Relaxed crystal structures

LiCl (F-43m), relaxed in PBE:
{"group": "F-43m", "cell": {"a": 5.516}, "sites": [["Li", "4a", 0, 0, 0], ["Cl", "4c", 0.25, 0.25, 0.25]]}

LiBr (F-43m), relaxed in PBE:
{"group": "F-43m", "cell": {"a": 5.895}, "sites": [["Li", "4a", 0, 0, 0], ["Br", "4c", 0.25, 0.25, 0.25]]}

KF (F-43m), relaxed in PBE:
{"group": "F-43m", "cell": {"a": 5.951}, "sites": [["K", "4a", 0, 0, 0], ["F", "4c", 0.25, 0.25, 0.25]]}

SrO (F-43m), relaxed in PBE:
{"group": "F-43m", "cell": {"a": 5.614}, "sites": [["Sr", "4a", 0, 0, 0], ["O", "4c", 0.25, 0.25, 0.25]]}

Li2BrCl (P-4m2), relaxed in PBE:
{"group": "P-4m2", "cell": {"a": 4.039, "c": 5.686}, "sites": [["Cl", "1a", 0, 0, 0], ["Br", "1c", 0.5, 0.5, 0.5], ["Li", "2g", 0, 0.5, 0.231]]}
